Relaxed crystal structures

Lu2RuS (R-3m), relaxed in r2SCAN:
{"group": "R-3m", "cell": {"a": 3.551, "c": 22.035}, "sites": [["S", "3a", 0, 0, 0], ["Ru", "3b", 0, 0, 0.5], ["Lu", "6c", 0, 0, 0.2513]]}

LuPdPtSn (F-43m), relaxed in r2SCAN:
{"group": "F-43m", "cell": {"a": 6.675}, "sites": [["Lu", "4a", 0, 0, 0], ["Sn", "4b", 0.5, 0.5, 0.5], ["Pt", "4c", 0.25, 0.25, 0.25], ["Pd", "4d", 0.75, 0.75, 0.75]]}

LuRhPtSn (F-43m), relaxed in r2SCAN:
{"group": "F-43m", "cell": {"a": 6.608}, "sites": [["Lu", "4a", 0, 0, 0], ["Sn", "4b", 0.5, 0.5, 0.5], ["Pt", "4c", 0.25, 0.25, 0.25], ["Rh", "4d", 0.75, 0.75, 0.75]]}

SrLuS2 (R-3m), relaxed in r2SCAN:
{"group": "R-3m", "cell": {"a": 3.962, "c": 20.047}, "sites": [["Lu", "3a", 0, 0, 0], ["Sr", "3b", 0, 0, 0.5], ["S", "6c", 0, 0, 0.2595]]}

Lu2ZrS (R-3m), relaxed in r2SCAN:
{"group": "R-3m", "cell": {"a": 3.528, "c": 26.26}, "sites": [["S", "3a", 0, 0, 0], ["Zr", "3b", 0, 0, 0.5], ["Lu", "6c", 0, 0, 0.2658]]}

Lu2ThS (R-3m), relaxed in r2SCAN:
{"group": "R-3m", "cell": {"a": 3.595, "c": 27.543}, "sites": [["S", "3a", 0, 0, 0], ["Th", "3b", 0, 0, 0.5], ["Lu", "6c", 0, 0, 0.2706]]}
